Relaxed structures from a DFT study of interstitial H in amorphous In-Ga-Zn oxide (In:Ga:Zn = 1:4:1)

They can include metastable forms and reference structures, such as a clean host or a free molecule. Learned potentials proposed many of the starting structures, and made any amorphous part.

A periodic cell (Ga48HIn12O102Zn12, charge +1), relaxed in HSE06:
175
Lattice="12.9088 0 0 0 12.9088 0 0 0 12.9088" pbc="T T T"
In 1.277 0.151 0.204
O 8.132 1.4 0.223
O 10.781 9.349 0.327
O 4.813 10.846 0.511
Ga 7.314 4.084 0.577
O 6.828 5.925 0.624
O 12.533 1.294 0.707
Ga 6.218 9.712 0.887
Zn 10.943 0.165 1.034
O 0.166 3.724 0.958
O 7.813 10.686 1.103
O 12.826 11.522 1.112
Ga 4.474 12.555 1.11
O 10.202 2.092 1.247
Ga 0.887 5.41 1.15
Ga 8.897 6.57 1.298
O 4.247 6.717 1.442
In 11.864 7.903 1.384
O 3.877 2.959 1.537
O 2.672 12.307 1.489
O 8.905 4.751 1.646
O 2.372 9.591 1.934
Ga 11.833 2.689 1.988
O 7 2.878 1.969
Ga 8.566 1.763 2.115
O 0.627 6.982 2.115
Ga 6.022 6.968 2.138
O 7.741 7.721 2.165
O 10.303 7.116 2.411
O 5.445 8.857 2.384
Ga 0.974 10.72 2.407
O 4.816 0.405 2.747
O 9.319 12.82 2.697
Ga 2.584 3.165 2.824
O 1.758 4.785 2.835
Ga 8.406 11.117 2.883
O 12.705 9.282 3.016
In 5.388 2.461 3.107
O 11.409 4.096 3.134
Zn 3.606 5.741 3.059
Ga 3.685 8.977 3.053
Ga 9.582 4.356 3.327
O 1.841 1.626 3.421
O 11.887 1.306 3.459
H 11.98 9.716 3.496
Zn 2.92 12.888 3.548
O 5.542 6.032 3.632
O 9.024 2.598 3.75
O 2.89 7.451 3.805
Ga 0.911 7.662 3.848
O 9.44 9.976 3.829
O 6.878 11.184 3.874
O 1.395 11.631 3.898
In 9.014 7.883 3.957
Ga 10.596 0.148 4.134
O 3.963 3.72 4.065
Zn 0.022 4.699 4.184
O 4.202 10.068 4.432
Zn 5.748 12.591 4.366
O 8.904 5.672 4.451
Zn 6.146 9.5 4.477
O 11.508 11.504 4.532
Ga 0.418 1.566 4.593
O 6.353 1.498 4.749
O 12.725 6.479 4.772
O 7.189 7.988 5.061
Ga 6.015 6.561 5.342
O 0.438 3.212 5.359
O 1.378 8.537 5.438
Ga 0.381 11.428 5.447
O 3.991 12.739 5.353
O 10.483 8.32 5.461
In 8.168 1.89 5.598
Ga 10.563 10.175 5.58
O 9.743 0.538 5.701
Ga 2.926 7.504 5.826
Ga 3.894 4.333 5.874
Ga 3.568 10.992 5.916
O 0.433 0.345 5.985
Ga 11.648 7.096 6.1
O 4.738 7.706 6.053
O 5.587 4.947 6.246
O 2.627 5.674 6.16
Ga 8.883 5.352 6.251
O 8.213 3.67 6.535
O 12.336 10.229 6.534
O 1.885 10.939 6.588
Zn 4.336 1.289 6.657
O 3.074 2.898 6.671
O 10.59 5.717 6.722
O 9.485 10.861 6.935
Ga 1.319 3.367 6.977
O 4.789 10.428 7.164
Ga 0.96 9.367 7.253
O 7.623 6.054 7.43
Ga 9.897 12.609 7.459
O 5.758 2.432 7.565
Ga 6.683 4.099 7.659
O 12.46 7.607 7.731
O 2.394 8.086 7.665
Zn 5.288 8.588 7.663
Ga 0.349 0.394 7.834
O 0.345 4.695 7.773
O 8.588 0.982 8.025
Zn 11.338 4.74 8.146
In 1.488 6.295 8.15
O 11.532 0.041 8.294
O 0.837 2.131 8.291
O 4.423 0.272 8.431
O 10.959 2.948 8.643
Ga 5.027 11.472 8.67
O 9.462 8.108 8.755
O 6.937 8.697 8.842
In 8.568 10.07 8.754
O 6.874 11.489 8.804
Ga 7.901 7.085 8.908
Ga 9.264 2.388 9.045
O 8.087 3.732 9.143
Ga 11.168 7.524 9.078
Ga 5.195 1.812 9.202
O 1.22 9.776 9.196
O 1.49 12.716 9.153
O 5.746 4.538 9.287
O 2.861 5.188 9.294
O 4.643 7.593 9.287
O 9.425 11.862 9.421
Ga 12.503 2.691 9.575
Ga 7.801 12.842 9.646
Ga 4.511 5.794 9.681
O 10.96 5.817 9.724
In 2.896 8.669 9.761
O 4.349 10.308 9.963
Zn 2.245 1.303 10.143
O 6.678 1.366 10.233
O 1.25 7.09 10.242
Ga 1.069 11.281 10.18
O 3.848 2.337 10.32
O 7.445 6.237 10.518
Zn 5.819 9.188 10.461
In 10.999 12.797 10.464
Ga 7.12 4.231 10.62
O 9.481 1.427 10.656
O 11.472 8.358 10.697
O 12.509 1.319 10.816
O 0.398 3.834 10.758
Zn 1.709 5.164 10.848
O 12.307 11.266 10.946
O 8.754 9.724 11.171
O 4.785 6.046 11.535
Ga 0.155 7.767 11.515
O 7.429 12.185 11.488
In 10.716 5.319 11.706
O 2.042 11.616 11.732
Ga 9.952 8.534 11.776
O 3.199 8.371 11.886
O 11.101 3.364 12.006
O 8.54 4.042 11.977
Ga 6.447 6.787 11.957
Ga 6.737 0.905 12.056
O 1.955 1.874 12.139
O 6.068 3.498 12.101
Ga 0.035 2.685 12.241
Ga 9.523 2.43 12.264
O 6.271 8.593 12.278
In 4.054 2.662 12.384
Ga 8.656 11.162 12.35
O 9.489 6.882 12.457
O 10.329 11.962 12.526
Ga 12.075 10.529 12.607
O 5.05 0.807 12.741
O 2.178 5.508 12.718
O 12.35 6.426 12.678
Ga 3.53 6.746 12.703
O 0.521 9.162 12.651
In 2.837 10.106 12.872

A periodic cell (Ga48HIn12O102Zn12, charge +1), relaxed in r2SCAN:
175
Lattice="12.9088 0 0 0 12.9088 0 0 0 12.9088" pbc="T T T"
O 8.129 1.408 0.235
In 1.282 0.135 0.267
O 10.76 9.35 0.327
O 4.867 10.885 0.475
Ga 7.33 4.093 0.572
O 6.87 5.956 0.631
O 12.509 1.27 0.696
O 0.186 3.678 0.95
Ga 6.218 9.722 0.898
Zn 10.94 0.147 1.071
O 7.829 10.673 1.109
O 12.806 11.5 1.146
Ga 4.538 12.599 1.089
Ga 0.962 5.316 1.163
O 10.2 2.109 1.268
Ga 8.805 6.592 1.25
In 12.162 8.014 1.289
O 4.242 6.662 1.459
O 2.756 12.345 1.482
O 3.922 2.951 1.552
O 8.99 4.818 1.667
O 2.37 9.628 1.923
Ga 11.847 2.688 1.997
O 7.052 2.943 2.003
Ga 8.572 1.759 2.138
O 0.693 6.842 2.112
H 10.021 8.449 2.067
Ga 5.982 6.974 2.178
O 10.271 7.522 2.263
O 7.727 7.69 2.272
O 5.422 8.857 2.379
Ga 0.821 10.58 2.501
O 4.908 0.407 2.736
O 9.315 12.825 2.7
Ga 2.635 3.105 2.852
O 1.795 4.715 2.868
Ga 8.397 11.122 2.898
O 12.745 9.133 3.041
In 5.432 2.461 3.13
O 11.432 4.124 3.13
Zn 3.562 5.747 3.1
Ga 3.649 8.997 3.056
O 1.861 1.565 3.399
Ga 9.599 4.32 3.354
O 11.904 1.33 3.452
Zn 2.927 12.81 3.502
O 5.51 6.041 3.682
O 9.028 2.582 3.793
O 2.857 7.474 3.814
Ga 0.846 7.734 3.835
O 9.423 9.936 3.799
O 6.871 11.165 3.898
O 1.391 11.592 3.891
Ga 10.599 0.193 4.142
O 3.988 3.681 4.101
In 8.915 7.882 4.109
Zn 0.079 4.706 4.176
O 8.962 5.703 4.447
O 4.178 10.087 4.436
Zn 5.743 12.574 4.381
Zn 6.087 9.516 4.537
O 11.499 11.562 4.54
Ga 0.451 1.552 4.588
O 12.685 6.481 4.733
O 6.335 1.482 4.809
O 7.117 8.02 5.166
O 0.477 3.208 5.343
O 3.974 12.739 5.331
Ga 5.966 6.561 5.407
Ga 0.362 11.414 5.432
O 10.422 8.306 5.534
O 1.339 8.505 5.502
Ga 10.602 10.169 5.501
O 9.772 0.57 5.718
In 8.146 1.857 5.694
Ga 2.887 7.496 5.829
Ga 3.881 4.315 5.892
Ga 3.534 11.004 5.93
O 0.459 0.338 5.978
O 2.597 5.651 6.148
Ga 11.658 7.102 6.09
O 4.691 7.719 6.078
O 5.556 4.95 6.292
Ga 8.896 5.369 6.264
O 8.204 3.701 6.517
O 12.319 10.22 6.525
Zn 4.379 1.289 6.617
O 1.861 10.947 6.622
O 3.094 2.875 6.705
O 10.598 5.728 6.747
O 9.492 10.863 6.878
Ga 1.331 3.35 6.979
O 4.78 10.435 7.16
Ga 0.942 9.352 7.268
O 7.598 6.073 7.412
Ga 9.928 12.597 7.44
O 5.803 2.42 7.547
Ga 6.689 4.108 7.662
O 12.469 7.601 7.732
O 2.411 8.083 7.699
Zn 5.254 8.596 7.684
Ga 0.391 0.36 7.826
O 0.338 4.663 7.789
O 8.594 1.004 7.993
In 1.482 6.282 8.146
Zn 11.332 4.726 8.158
O 11.564 0.022 8.285
O 0.869 2.104 8.288
O 4.418 0.289 8.416
O 10.975 2.921 8.615
O 9.44 8.107 8.718
In 8.568 10.083 8.689
Ga 5.016 11.488 8.668
O 6.922 8.72 8.835
O 6.867 11.508 8.781
Ga 7.877 7.1 8.9
Ga 9.275 2.396 9.042
Ga 11.136 7.51 9.044
O 8.126 3.771 9.138
Ga 5.185 1.84 9.187
O 1.191 9.748 9.229
O 1.524 12.689 9.16
O 5.743 4.497 9.3
O 2.873 5.153 9.272
O 4.669 7.58 9.315
O 9.425 11.878 9.385
Ga 12.532 2.694 9.547
Ga 7.798 12.857 9.629
Ga 4.514 5.776 9.683
O 10.938 5.811 9.72
In 2.906 8.661 9.78
O 4.358 10.316 9.976
Zn 2.253 1.279 10.155
O 6.691 1.405 10.208
O 1.285 7.065 10.238
Ga 1.066 11.27 10.195
O 3.833 2.356 10.309
In 11.004 12.81 10.444
O 7.434 6.237 10.506
Zn 5.855 9.227 10.473
Ga 7.137 4.229 10.619
O 11.448 8.382 10.646
O 9.469 1.429 10.655
O 12.527 1.317 10.792
O 0.397 3.839 10.751
Zn 1.736 5.134 10.837
O 12.294 11.265 10.94
O 8.739 9.737 11.151
Ga 0.131 7.773 11.432
O 4.784 6.025 11.549
O 7.425 12.207 11.475
In 10.714 5.32 11.72
O 2.033 11.623 11.746
Ga 9.947 8.545 11.76
Ga 6.434 6.796 11.943
O 3.192 8.372 11.923
Ga 6.744 0.946 12.033
O 11.111 3.349 12.002
O 8.564 4.054 11.992
O 1.95 1.864 12.147
O 6.088 3.504 12.107
Ga 0.04 2.657 12.222
Ga 9.538 2.421 12.279
O 6.282 8.599 12.287
Ga 8.644 11.171 12.34
In 4.03 2.7 12.382
O 9.443 6.899 12.437
O 10.324 11.97 12.531
O 12.353 6.441 12.616
O 0.47 9.147 12.634
Ga 12.018 10.578 12.612
O 5.053 0.843 12.694
O 2.232 5.416 12.708
Ga 3.521 6.733 12.715
In 2.881 10.15 12.896

A periodic cell (Ga48HIn12O102Zn12, charge +1), relaxed in HSE06:
175
Lattice="12.9088 0 0 0 12.9088 0 0 0 12.9088" pbc="T T T"
O 8.136 1.417 0.231
In 1.285 0.131 0.26
O 10.772 9.344 0.332
O 4.871 10.894 0.484
Ga 7.323 4.091 0.563
O 6.869 5.955 0.633
O 12.526 1.269 0.705
Ga 6.221 9.725 0.894
O 0.19 3.675 0.952
Zn 10.951 0.151 1.052
O 7.831 10.669 1.117
O 12.825 11.495 1.13
Ga 4.539 12.603 1.104
Ga 0.972 5.304 1.173
O 10.212 2.097 1.258
Ga 8.809 6.59 1.252
In 12.163 8.004 1.287
O 4.245 6.696 1.437
O 3.933 2.941 1.548
O 2.758 12.367 1.473
O 8.991 4.822 1.668
O 2.395 9.652 1.9
Ga 11.85 2.683 1.996
O 7.06 2.941 1.993
Ga 8.584 1.766 2.128
O 0.641 6.802 2.139
H 10.018 8.454 2.059
Ga 5.981 6.977 2.173
O 10.267 7.533 2.256
O 7.729 7.672 2.278
O 5.428 8.863 2.377
Ga 0.84 10.58 2.481
O 4.895 0.408 2.749
O 9.309 12.831 2.713
Ga 2.664 3.098 2.865
O 1.831 4.708 2.858
Ga 8.397 11.126 2.905
Ga 3.652 9.007 3.049
O 12.773 9.13 3.014
In 5.451 2.45 3.121
O 11.439 4.12 3.122
Zn 3.544 5.783 3.067
Ga 9.613 4.337 3.345
O 1.86 1.578 3.418
O 11.903 1.332 3.459
Zn 2.919 12.821 3.507
O 5.48 6.043 3.664
O 9.048 2.601 3.77
O 2.84 7.496 3.798
Ga 0.833 7.734 3.841
O 9.409 9.934 3.809
O 6.875 11.173 3.901
O 1.386 11.59 3.88
Ga 10.601 0.19 4.143
O 4.014 3.627 4.115
In 8.912 7.881 4.11
Zn 0.071 4.715 4.179
O 4.18 10.088 4.432
Zn 5.751 12.589 4.394
O 8.975 5.702 4.455
Zn 6.094 9.518 4.515
O 11.49 11.56 4.546
Ga 0.444 1.559 4.594
O 6.404 1.48 4.754
O 12.684 6.485 4.753
O 7.105 7.999 5.142
O 0.465 3.213 5.345
O 3.983 12.741 5.348
Ga 5.942 6.558 5.384
Ga 0.362 11.415 5.421
O 10.419 8.305 5.525
O 1.34 8.496 5.504
Ga 10.601 10.166 5.504
In 8.182 1.885 5.643
O 9.776 0.582 5.72
Ga 2.88 7.487 5.824
Ga 3.885 4.304 5.884
Ga 3.542 11.003 5.924
O 0.453 0.335 5.977
O 2.611 5.647 6.134
Ga 11.643 7.097 6.1
O 4.681 7.714 6.07
O 5.559 4.949 6.279
Ga 8.89 5.36 6.27
O 8.191 3.692 6.519
O 12.326 10.217 6.511
O 1.866 10.941 6.598
Zn 4.308 1.282 6.668
O 3.068 2.886 6.707
O 10.588 5.72 6.752
O 9.496 10.866 6.881
Ga 1.311 3.362 6.98
O 4.778 10.436 7.16
Ga 0.949 9.357 7.254
O 7.609 6.059 7.426
Ga 9.922 12.6 7.439
O 5.76 2.427 7.564
Ga 6.674 4.098 7.664
O 12.45 7.602 7.734
O 2.401 8.076 7.697
Zn 5.248 8.594 7.675
Ga 0.371 0.374 7.824
O 0.342 4.69 7.781
O 8.603 0.983 8.02
Zn 11.341 4.738 8.171
In 1.484 6.291 8.154
O 11.55 0.026 8.289
O 0.828 2.116 8.277
O 4.416 0.275 8.441
O 10.959 2.942 8.646
O 9.435 8.111 8.722
In 8.566 10.076 8.677
Ga 5.023 11.476 8.668
O 6.925 8.715 8.828
O 6.872 11.494 8.783
Ga 7.877 7.099 8.901
Ga 11.13 7.52 9.05
Ga 9.268 2.385 9.055
O 8.094 3.735 9.143
Ga 5.197 1.816 9.205
O 1.211 9.768 9.212
O 1.501 12.71 9.161
O 5.746 4.535 9.294
O 2.867 5.176 9.287
O 4.654 7.594 9.309
O 9.428 11.849 9.398
Ga 12.511 2.673 9.564
Ga 7.81 12.836 9.628
Ga 4.509 5.793 9.684
O 10.938 5.825 9.732
In 2.9 8.671 9.772
O 4.359 10.313 9.971
Zn 2.258 1.277 10.175
O 6.694 1.369 10.219
O 1.273 7.078 10.233
Ga 1.064 11.278 10.187
O 3.853 2.336 10.331
In 10.999 12.791 10.445
O 7.434 6.246 10.514
Zn 5.85 9.215 10.464
Ga 7.128 4.245 10.617
O 11.445 8.388 10.648
O 9.484 1.422 10.664
O 12.503 1.309 10.811
O 0.408 3.811 10.752
Zn 1.713 5.142 10.842
O 12.299 11.261 10.942
O 8.741 9.715 11.177
Ga 0.123 7.772 11.433
O 4.779 6.056 11.543
O 7.45 12.185 11.48
In 10.722 5.327 11.721
O 2.027 11.616 11.744
Ga 9.957 8.535 11.773
O 3.18 8.394 11.909
Ga 6.769 0.907 12.037
O 11.111 3.365 12.013
O 8.554 4.049 11.991
Ga 6.434 6.797 11.951
O 6.074 3.538 12.102
O 1.958 1.849 12.15
Ga 0.04 2.652 12.229
Ga 9.54 2.43 12.271
O 6.272 8.598 12.291
Ga 8.661 11.149 12.349
In 4.057 2.671 12.39
O 9.453 6.891 12.445
O 10.332 11.957 12.534
O 12.339 6.45 12.608
O 0.462 9.129 12.642
Ga 12.033 10.563 12.611
O 5.088 0.838 12.719
O 2.213 5.462 12.708
Ga 3.515 6.759 12.701
In 2.907 10.166 12.881

A periodic cell (Ga48HIn12O102Zn12, charge -1), relaxed in r2SCAN:
175
Lattice="12.9088 0 0 0 12.9088 0 0 0 12.9088" pbc="T T T"
In 2.742 10.089 0.008
O 8.028 1.509 0.101
In 1.255 0.156 0.26
O 10.78 9.349 0.314
O 4.761 10.892 0.41
Ga 7.263 4.216 0.469
O 6.809 6.071 0.491
O 12.443 1.241 0.668
Ga 6.121 9.716 0.792
O 0.091 3.686 0.925
Ga 4.491 12.6 1.042
Ga 0.813 5.377 1.103
O 7.73 10.622 1.119
O 10.096 2.146 1.224
Ga 8.841 6.673 1.239
O 12.855 11.472 1.158
Zn 10.995 12.867 1.318
O 4.225 6.525 1.415
O 3.84 2.925 1.498
In 11.881 7.977 1.5
O 2.724 12.415 1.503
O 8.846 4.844 1.556
O 6.866 3.047 1.865
Ga 8.374 1.909 1.99
Ga 11.756 2.679 1.992
O 2.333 9.635 1.969
O 0.645 6.925 2.074
Ga 5.972 6.982 2.085
O 7.688 7.764 2.187
O 5.31 8.806 2.195
O 10.248 7.142 2.389
H 9.221 0.001 2.635
Ga 0.796 10.567 2.568
O 8.205 0.078 2.659
O 4.952 0.399 2.675
Ga 2.561 3.162 2.785
O 1.685 4.739 2.817
Ga 8.111 11.03 2.949
Ga 3.655 8.971 3.03
In 5.351 2.476 3.073
O 11.365 4.183 3.076
Zn 3.571 5.717 3.075
O 12.697 9.145 3.126
Ga 9.545 4.46 3.235
O 12.055 1.518 3.524
O 1.98 1.617 3.507
Zn 2.939 12.82 3.485
O 8.903 2.737 3.622
O 5.552 6.081 3.625
Ga 10.833 0.089 3.836
O 2.874 7.434 3.79
Ga 0.879 7.735 3.824
O 9.399 10.074 3.796
In 8.989 7.95 3.946
O 1.445 11.579 3.929
O 3.953 3.8 4.018
Zn 0.004 4.708 4.14
O 6.721 11.024 4.105
Zn 5.785 12.611 4.324
O 8.859 5.729 4.417
O 4.123 10.013 4.439
O 11.666 11.558 4.627
Ga 0.554 1.647 4.671
O 6.254 1.555 4.81
O 12.756 6.488 4.768
Zn 5.984 9.462 4.954
O 7.238 8 5.173
Ga 6.074 6.552 5.328
O 3.996 12.747 5.273
In 8.227 1.882 5.418
O 0.526 3.309 5.404
Ga 10.671 10.197 5.442
O 9.861 0.575 5.466
O 10.476 8.355 5.461
O 1.411 8.548 5.478
Ga 0.461 11.431 5.508
Ga 3.918 4.357 5.846
Ga 2.954 7.53 5.807
Ga 3.571 11.027 5.875
O 0.58 0.375 6.014
O 4.787 7.75 6.016
Ga 11.672 7.133 6.069
O 5.628 4.939 6.213
Ga 8.916 5.334 6.199
O 2.669 5.698 6.185
Zn 4.492 1.33 6.493
O 8.278 3.63 6.479
O 12.401 10.231 6.614
O 3.147 2.909 6.666
O 10.622 5.723 6.668
O 1.959 10.967 6.681
O 9.563 10.933 6.799
Ga 1.403 3.417 7.029
O 4.953 10.425 6.991
Ga 10.025 12.701 7.205
Ga 1.027 9.368 7.292
O 7.662 6.012 7.408
O 5.824 2.414 7.522
Ga 6.739 4.072 7.608
O 12.493 7.588 7.726
O 2.463 8.107 7.686
Zn 5.307 8.563 7.714
Ga 0.41 0.403 7.845
O 0.359 4.694 7.838
O 8.663 0.911 7.937
Zn 11.337 4.747 8.107
O 11.561 0.06 8.229
In 1.502 6.33 8.156
O 4.481 0.248 8.275
O 0.908 2.143 8.32
In 8.698 10.074 8.534
Ga 5.079 11.468 8.534
O 10.975 2.934 8.562
O 9.515 8.104 8.686
Ga 7.921 7.107 8.848
O 7.013 8.738 8.757
O 6.914 11.398 8.9
Ga 9.282 2.353 8.959
Ga 5.192 1.781 9.128
O 8.11 3.705 9.09
Ga 11.202 7.5 9.071
O 5.751 4.479 9.227
O 4.655 7.462 9.163
O 1.52 12.694 9.17
O 2.827 5.085 9.252
O 1.318 9.742 9.266
Ga 12.507 2.723 9.537
O 9.469 11.77 9.465
Ga 4.483 5.706 9.609
Ga 7.905 12.803 9.644
O 10.929 5.797 9.7
In 3.054 8.658 9.807
O 4.518 10.271 9.841
O 6.681 1.286 10.144
Zn 2.196 1.314 10.161
Ga 1.1 11.262 10.21
O 3.845 2.293 10.257
O 1.271 7.06 10.26
O 7.424 6.263 10.437
In 11.009 12.784 10.446
Zn 6.33 9.761 10.455
O 9.438 1.382 10.585
Ga 7.133 4.264 10.552
O 12.513 1.314 10.75
O 11.485 8.367 10.675
O 0.367 3.834 10.762
Zn 1.695 5.135 10.821
O 12.321 11.259 10.952
O 8.689 9.719 11.216
O 4.731 6.048 11.462
Ga 0.159 7.751 11.526
O 7.399 12.113 11.51
In 10.671 5.308 11.708
Ga 6.358 6.908 11.796
Ga 9.956 8.553 11.75
O 2.059 11.649 11.754
O 11.065 3.322 11.9
O 8.543 4.085 11.904
O 3.199 8.348 11.936
Ga 6.692 0.872 11.968
O 6.032 3.579 12.011
O 1.927 1.883 12.123
O 6.253 8.706 12.134
Ga 9.496 2.413 12.228
Ga 12.887 2.643 12.222
In 4.027 2.715 12.327
O 9.455 6.912 12.399
Ga 8.676 11.159 12.424
O 5.008 0.842 12.639
O 0.539 9.177 12.626
Ga 12.072 10.543 12.625
O 10.332 11.99 12.577
O 2.158 5.413 12.694
O 12.322 6.413 12.665
Ga 3.49 6.68 12.693

A periodic cell (Ga48HIn12O102Zn12, charge -1), relaxed in HSE06:
175
Lattice="12.9088 0 0 0 12.9088 0 0 0 12.9088" pbc="T T T"
O 8.03 1.543 0.094
In 1.262 0.153 0.25
O 10.823 9.329 0.322
O 4.754 10.892 0.419
Ga 7.265 4.209 0.459
O 6.811 6.064 0.495
O 12.465 1.244 0.671
Ga 6.116 9.719 0.789
O 0.096 3.687 0.923
Ga 0.817 5.375 1.101
O 7.726 10.615 1.128
O 12.873 11.47 1.143
Ga 4.486 12.598 1.051
O 10.11 2.144 1.209
Ga 8.834 6.665 1.247
Zn 11.017 12.861 1.306
O 4.226 6.547 1.397
O 3.846 2.921 1.491
In 11.868 7.959 1.525
O 2.72 12.44 1.5
O 8.851 4.842 1.554
O 6.876 3.052 1.865
Ga 8.389 1.919 1.975
Ga 11.76 2.678 1.99
O 2.353 9.655 1.951
O 0.614 6.901 2.094
Ga 5.967 6.984 2.083
O 7.684 7.745 2.198
O 5.315 8.81 2.197
O 10.232 7.145 2.401
H 9.221 0.005 2.616
O 8.217 0.08 2.628
Ga 0.813 10.569 2.551
O 4.935 0.405 2.681
Ga 2.581 3.159 2.789
O 1.708 4.735 2.805
Ga 3.657 8.978 3.024
Ga 8.112 11.035 2.951
In 5.362 2.473 3.058
O 11.376 4.184 3.067
Zn 3.557 5.733 3.053
O 12.719 9.146 3.106
Ga 9.562 4.476 3.224
O 12.052 1.519 3.524
O 1.974 1.632 3.521
Zn 2.928 12.835 3.487
O 8.932 2.749 3.596
O 5.527 6.087 3.616
Ga 10.829 0.094 3.843
O 2.862 7.45 3.776
Ga 0.874 7.739 3.831
O 9.383 10.065 3.805
O 1.435 11.58 3.921
O 3.97 3.78 4.015
In 8.979 7.946 3.954
Zn 0.007 4.723 4.138
O 6.73 11.046 4.11
Zn 5.784 12.632 4.33
O 8.871 5.72 4.423
O 4.128 10.019 4.431
O 11.647 11.566 4.649
Ga 0.543 1.653 4.673
O 6.295 1.569 4.765
O 12.749 6.499 4.778
Zn 5.994 9.474 4.934
O 7.222 7.988 5.16
Ga 6.048 6.553 5.315
O 3.999 12.751 5.286
In 8.239 1.913 5.367
O 0.51 3.311 5.403
Ga 10.664 10.194 5.449
O 9.843 0.593 5.472
O 10.47 8.354 5.459
O 1.419 8.546 5.476
Ga 0.456 11.432 5.5
Ga 3.917 4.351 5.834
Ga 2.948 7.521 5.803
Ga 3.579 11.026 5.867
O 0.568 0.376 6.014
O 4.775 7.75 6.01
Ga 11.656 7.127 6.077
O 5.622 4.942 6.208
Ga 8.909 5.322 6.202
O 2.675 5.695 6.169
Zn 4.416 1.323 6.543
O 8.259 3.621 6.473
O 12.411 10.225 6.603
O 3.12 2.92 6.657
O 10.613 5.711 6.67
O 1.964 10.966 6.659
O 9.567 10.936 6.812
Ga 1.379 3.424 7.026
O 4.953 10.428 6.989
Ga 10.016 12.71 7.195
Ga 1.039 9.376 7.277
O 7.675 6.001 7.419
O 5.784 2.417 7.533
Ga 6.724 4.061 7.608
O 12.473 7.581 7.728
O 2.447 8.098 7.683
Zn 5.303 8.561 7.706
Ga 0.388 0.41 7.844
O 0.362 4.714 7.831
O 8.673 0.878 7.991
Zn 11.343 4.757 8.121
O 11.544 0.059 8.229
In 1.498 6.337 8.164
O 4.481 0.233 8.299
O 0.872 2.15 8.308
In 8.698 10.071 8.529
Ga 5.091 11.456 8.533
O 10.958 2.95 8.591
O 9.512 8.111 8.694
O 7.019 8.732 8.749
Ga 7.926 7.104 8.848
O 6.92 11.384 8.904
Ga 9.277 2.338 8.983
Ga 5.207 1.757 9.144
O 8.084 3.669 9.092
Ga 11.199 7.51 9.079
O 5.759 4.512 9.221
O 4.637 7.474 9.155
O 1.341 9.763 9.25
O 1.499 12.711 9.169
O 2.825 5.11 9.26
O 9.468 11.726 9.514
Ga 12.487 2.7 9.552
Ga 4.483 5.72 9.608
O 10.929 5.81 9.713
Ga 7.916 12.778 9.653
In 3.046 8.664 9.797
O 4.516 10.263 9.829
Zn 2.201 1.318 10.168
O 6.688 1.256 10.153
Ga 1.103 11.27 10.204
O 3.865 2.276 10.273
O 1.251 7.066 10.254
O 7.43 6.271 10.442
Zn 6.311 9.72 10.444
Ga 7.132 4.274 10.548
In 11.004 12.763 10.453
O 9.459 1.378 10.606
O 11.483 8.368 10.683
O 12.49 1.302 10.763
O 0.388 3.8 10.755
Zn 1.675 5.143 10.818
O 12.33 11.258 10.951
O 8.688 9.69 11.265
O 4.736 6.066 11.456
Ga 0.156 7.752 11.532
O 7.422 12.11 11.526
In 10.678 5.321 11.71
Ga 6.366 6.902 11.806
Ga 9.971 8.544 11.774
O 2.062 11.647 11.751
O 11.074 3.346 11.904
O 8.543 4.09 11.897
O 3.201 8.357 11.915
Ga 6.715 0.857 11.975
O 6.028 3.595 12.005
O 1.937 1.87 12.124
O 6.241 8.698 12.142
Ga 9.509 2.429 12.224
Ga 12.89 2.641 12.226
In 4.051 2.685 12.332
O 9.468 6.905 12.418
Ga 8.685 11.143 12.434
O 0.569 9.184 12.599
Ga 12.098 10.53 12.62
O 10.341 11.964 12.584
O 5.038 0.834 12.66
O 2.144 5.453 12.687
O 12.318 6.421 12.667
Ga 3.492 6.694 12.677
In 2.745 10.086 12.897
